Relaxed structures from a DFT study of CH3C(CH)CH adsorbed on Al/Ir-terminated IrAl(110)

They can include metastable forms and reference structures, such as a clean host or a free molecule. Learned potentials proposed many of the starting structures, and made any amorphous part.

A slab (Al32C4H5Ir32), relaxed in rev-vdW-DF2 with the first 32 atoms held:
73
Lattice="10.4141 0 0 -3.4714 9.8185 0 0 0 25" pbc="T T F"
Ir 0.868 1.227 6
Al 3.471 1.227 6
Ir 6.075 1.227 6
Al 8.678 1.227 6
Al 0 3.682 6
Ir 2.603 3.682 6
Al 5.207 3.682 6
Ir 7.81 3.682 6
Ir -0.868 6.136 6
Al 1.736 6.136 6
Ir 4.339 6.136 6
Al 6.943 6.136 6
Al -1.736 8.591 6
Ir 0.868 8.591 6
Al 3.471 8.591 6
Ir 6.075 8.591 6
Al 0 0 8.126
Ir 2.603 0 8.126
Al 5.207 0 8.126
Ir 7.81 0 8.126
Ir -0.868 2.455 8.126
Al 1.736 2.455 8.126
Ir 4.339 2.455 8.126
Al 6.943 2.455 8.126
Al -1.736 4.909 8.126
Ir 0.868 4.909 8.126
Al 3.471 4.909 8.126
Ir 6.075 4.909 8.126
Ir -2.603 7.364 8.126
Al 0 7.364 8.126
Ir 2.603 7.364 8.126
Al 5.207 7.364 8.126
Ir 0.866 1.223 10.197
Ir 6.077 1.231 10.197
Ir 2.561 3.703 10.213
Ir 7.808 3.679 10.197
Ir -0.834 6.103 10.214
Ir 4.305 6.17 10.213
Ir 0.911 8.57 10.214
Ir 6.078 8.594 10.197
Al 3.472 1.227 10.261
Al 8.678 1.227 10.258
Al -0.018 3.657 10.294
Al 5.196 3.69 10.275
Al 1.735 6.136 10.315
Al 6.943 6.136 10.261
Al -1.723 8.582 10.275
Al 3.489 8.616 10.294
Ir 2.622 0.008 12.271
Ir 7.839 0.04 12.286
Ir 4.321 2.446 12.272
Ir 9.519 2.414 12.286
Ir 6.077 4.929 12.272
Ir 7.809 7.344 12.271
Ir 0.879 4.926 12.425
Ir 2.592 7.348 12.425
Al 5.225 0.017 12.492
Al 1.718 2.436 12.488
Al 6.917 2.473 12.535
Al 3.508 4.883 12.468
Al 8.668 4.887 12.492
Al -0.035 7.388 12.471
Al 5.219 7.386 12.488
Al -3.445 9.8 12.535
C 1.063 5.114 14.404
C 2.476 7.113 14.402
H 0.554 4.377 15.043
H 3 7.838 15.042
C 1.783 6.103 15.093
C 1.836 6.073 16.609
H 0.967 5.546 17.029
H 2.742 5.553 16.962
H 1.855 7.089 17.028

A slab (Al32C4H5Ir32), relaxed in rev-vdW-DF2 with the first 32 atoms held:
73
Lattice="10.4141 0 0 -3.4714 9.8185 0 0 0 25" pbc="T T F"
Ir 0.868 1.227 6
Al 3.471 1.227 6
Ir 6.075 1.227 6
Al 8.678 1.227 6
Al 0 3.682 6
Ir 2.603 3.682 6
Al 5.207 3.682 6
Ir 7.81 3.682 6
Ir -0.868 6.136 6
Al 1.736 6.136 6
Ir 4.339 6.136 6
Al 6.943 6.136 6
Al -1.736 8.591 6
Ir 0.868 8.591 6
Al 3.471 8.591 6
Ir 6.075 8.591 6
Al 0 0 8.126
Ir 2.603 0 8.126
Al 5.207 0 8.126
Ir 7.81 0 8.126
Ir -0.868 2.455 8.126
Al 1.736 2.455 8.126
Ir 4.339 2.455 8.126
Al 6.943 2.455 8.126
Al -1.736 4.909 8.126
Ir 0.868 4.909 8.126
Al 3.471 4.909 8.126
Ir 6.075 4.909 8.126
Ir -2.603 7.364 8.126
Al 0 7.364 8.126
Ir 2.603 7.364 8.126
Al 5.207 7.364 8.126
Ir 0.902 1.193 10.214
Ir 6.041 1.26 10.213
Ir 2.646 3.661 10.213
Ir 7.814 3.685 10.197
Ir -0.869 6.132 10.197
Ir 4.341 6.14 10.197
Ir 0.825 8.613 10.214
Ir 6.072 8.588 10.197
Al 3.472 1.228 10.315
Al 8.679 1.227 10.261
Al 0.012 3.673 10.275
Al 5.224 3.707 10.294
Al 1.736 6.137 10.261
Al 6.943 6.136 10.258
Al -1.753 8.566 10.294
Al 3.459 8.599 10.275
Ir 7.812 0.02 12.272
Ir 9.545 2.435 12.272
Ir 0.886 4.918 12.272
Ir 6.103 4.949 12.286
Ir 7.782 7.324 12.286
Ir 2.585 7.356 12.272
Ir 2.615 0.017 12.426
Ir 4.327 2.439 12.425
Al 1.701 2.481 12.469
Al 6.954 2.477 12.49
Al -1.71 4.891 12.535
Al 3.489 4.926 12.492
Al -0.018 7.345 12.489
Al 5.181 7.382 12.535
Al 1.772 9.794 12.469
Al 6.932 9.796 12.491
C 2.777 0.218 14.401
C 4.192 2.216 14.406
H 4.714 2.943 15.044
H -1.206 9.303 15.041
C 3.49 1.214 15.094
C 3.484 1.194 16.611
H 3.831 0.223 16.996
H 2.47 1.359 17.006
H 4.138 1.974 17.023

A slab (Al32C4H5Ir32), relaxed in rev-vdW-DF2 with the first 32 atoms held:
73
Lattice="10.4141 0 0 -3.4714 9.8185 0 0 0 25" pbc="T T F"
Ir 0.868 1.227 6
Al 3.471 1.227 6
Ir 6.075 1.227 6
Al 8.678 1.227 6
Al 0 3.682 6
Ir 2.603 3.682 6
Al 5.207 3.682 6
Ir 7.81 3.682 6
Ir -0.868 6.136 6
Al 1.736 6.136 6
Ir 4.339 6.136 6
Al 6.943 6.136 6
Al -1.736 8.591 6
Ir 0.868 8.591 6
Al 3.471 8.591 6
Ir 6.075 8.591 6
Al 0 0 8.126
Ir 2.603 0 8.126
Al 5.207 0 8.126
Ir 7.81 0 8.126
Ir -0.868 2.455 8.126
Al 1.736 2.455 8.126
Ir 4.339 2.455 8.126
Al 6.943 2.455 8.126
Al -1.736 4.909 8.126
Ir 0.868 4.909 8.126
Al 3.471 4.909 8.126
Ir 6.075 4.909 8.126
Ir -2.603 7.364 8.126
Al 0 7.364 8.126
Ir 2.603 7.364 8.126
Al 5.207 7.364 8.126
Ir 0.825 1.248 10.213
Ir 6.072 1.225 10.197
Ir 7.845 3.648 10.214
Ir 2.569 3.715 10.213
Ir -0.825 6.116 10.213
Ir 4.342 6.139 10.197
Ir 0.869 8.595 10.197
Ir 6.073 8.587 10.197
Al 3.459 1.236 10.275
Al 8.661 1.202 10.295
Al 0 3.682 10.315
Al 5.207 3.682 10.261
Al 6.955 6.128 10.275
Al 1.753 6.162 10.295
Al -1.736 8.591 10.261
Al 3.471 8.591 10.258
Ir 4.341 2.475 12.271
Ir 6.073 4.89 12.272
Ir -2.586 7.372 12.272
Ir 2.632 7.404 12.287
Ir -0.887 9.81 12.271
Ir 4.311 9.778 12.286
Ir -0.857 2.471 12.426
Ir 0.856 4.894 12.425
Al 5.181 0.019 12.535
Al 1.772 2.429 12.469
Al 6.932 2.432 12.492
Al 3.482 4.932 12.488
Al 8.643 4.935 12.469
Al 5.233 7.346 12.536
Al 0.017 7.382 12.492
Al 6.925 9.8 12.488
C -0.688 2.669 14.404
C 0.723 4.67 14.403
H 9.219 1.932 15.042
H 1.246 5.395 15.043
C 0.022 3.666 15.094
C 0.012 3.676 16.611
H -0.075 2.658 17.017
H 0.932 4.125 17.012
H -0.837 4.262 16.997

A slab (Al32C4H5Ir32), relaxed in rev-vdW-DF2 with the first 32 atoms held:
73
Lattice="10.4141 0 0 -3.4714 9.8185 0 0 0 25" pbc="T T F"
Ir 0.868 1.227 6
Al 3.471 1.227 6
Ir 6.075 1.227 6
Al 8.678 1.227 6
Al 0 3.682 6
Ir 2.603 3.682 6
Al 5.207 3.682 6
Ir 7.81 3.682 6
Ir -0.868 6.136 6
Al 1.736 6.136 6
Ir 4.339 6.136 6
Al 6.943 6.136 6
Al -1.736 8.591 6
Ir 0.868 8.591 6
Al 3.471 8.591 6
Ir 6.075 8.591 6
Al 0 0 8.126
Ir 2.603 0 8.126
Al 5.207 0 8.126
Ir 7.81 0 8.126
Ir -0.868 2.455 8.126
Al 1.736 2.455 8.126
Ir 4.339 2.455 8.126
Al 6.943 2.455 8.126
Al -1.736 4.909 8.126
Ir 0.868 4.909 8.126
Al 3.471 4.909 8.126
Ir 6.075 4.909 8.126
Ir -2.603 7.364 8.126
Al 0 7.364 8.126
Ir 2.603 7.364 8.126
Al 5.207 7.364 8.126
Ir 0.866 1.223 10.197
Ir 6.076 1.231 10.197
Ir 2.561 3.703 10.213
Ir 7.807 3.679 10.197
Ir -0.834 6.103 10.213
Ir 4.305 6.17 10.213
Ir 0.911 8.57 10.213
Ir 6.078 8.594 10.197
Al 3.471 1.228 10.261
Al 8.678 1.227 10.258
Al -0.018 3.657 10.294
Al 5.195 3.691 10.275
Al 1.736 6.137 10.315
Al 6.943 6.137 10.261
Al -1.724 8.583 10.275
Al 3.489 8.616 10.294
Ir 2.621 0.008 12.271
Ir 7.838 0.04 12.286
Ir 4.321 2.447 12.271
Ir 9.518 2.415 12.286
Ir 6.076 4.929 12.271
Ir 7.809 7.344 12.272
Ir 0.879 4.926 12.425
Ir 2.591 7.348 12.425
Al 5.224 0.018 12.49
Al 1.718 2.437 12.49
Al 6.917 2.473 12.535
Al 3.507 4.884 12.47
Al 8.667 4.887 12.49
Al -0.036 7.39 12.468
Al 5.218 7.386 12.49
Al -3.446 9.8 12.535
C 1.023 5.141 14.403
C 2.436 7.14 14.404
H 0.506 4.411 15.042
H 2.953 7.87 15.043
C 1.726 6.143 15.094
C 1.694 6.16 16.611
H 1.656 5.141 17.02
H 0.807 6.699 16.982
H 2.581 6.661 17.023

A slab (Al32C4H5Ir32), relaxed in rev-vdW-DF2 with the first 32 atoms held:
73
Lattice="10.4141 0 0 -3.4714 9.8185 0 0 0 25" pbc="T T F"
Ir 0.868 1.227 6
Al 3.471 1.227 6
Ir 6.075 1.227 6
Al 8.678 1.227 6
Al 0 3.682 6
Ir 2.603 3.682 6
Al 5.207 3.682 6
Ir 7.81 3.682 6
Ir -0.868 6.136 6
Al 1.736 6.136 6
Ir 4.339 6.136 6
Al 6.943 6.136 6
Al -1.736 8.591 6
Ir 0.868 8.591 6
Al 3.471 8.591 6
Ir 6.075 8.591 6
Al 0 0 8.126
Ir 2.603 0 8.126
Al 5.207 0 8.126
Ir 7.81 0 8.126
Ir -0.868 2.455 8.126
Al 1.736 2.455 8.126
Ir 4.339 2.455 8.126
Al 6.943 2.455 8.126
Al -1.736 4.909 8.126
Ir 0.868 4.909 8.126
Al 3.471 4.909 8.126
Ir 6.075 4.909 8.126
Ir -2.603 7.364 8.126
Al 0 7.364 8.126
Ir 2.603 7.364 8.126
Al 5.207 7.364 8.126
Ir 0.868 1.229 10.204
Ir 6.112 1.195 10.213
Ir 2.603 3.682 10.197
Ir 7.811 3.682 10.202
Ir 4.338 6.134 10.202
Ir -0.905 6.168 10.214
Ir 0.868 8.59 10.203
Ir 6.073 8.592 10.235
Al 3.486 1.233 10.253
Al 8.688 1.234 10.28
Al 0.003 3.7 10.267
Al 5.204 3.662 10.265
Al 1.721 6.13 10.254
Al 6.933 6.13 10.278
Al -1.731 8.604 10.29
Al 3.466 8.577 10.288
Ir 2.647 0.047 12.274
Ir 4.333 2.44 12.275
Ir -0.86 2.5 12.274
Ir 0.877 4.923 12.277
Ir 6.063 4.864 12.27
Ir 2.568 7.316 12.274
Ir 7.83 0.026 12.352
Ir 7.788 7.333 12.352
Al 0.098 0.057 12.486
Al 1.747 2.49 12.543
Al 6.924 2.454 12.499
Al -1.717 4.909 12.5
Al 3.463 4.873 12.546
Al 5.122 7.304 12.491
Al -0.032 7.369 12.511
Al 1.771 9.813 12.51
C 6.74 7.515 14.115
C 5.437 9.675 14.089
C 6.061 8.577 14.749
H 8.693 0.689 14.77
H 6.958 6.682 14.793
C 5.984 8.581 16.263
H 4.945 8.696 16.606
H 6.403 7.662 16.693
H 6.557 9.436 16.657
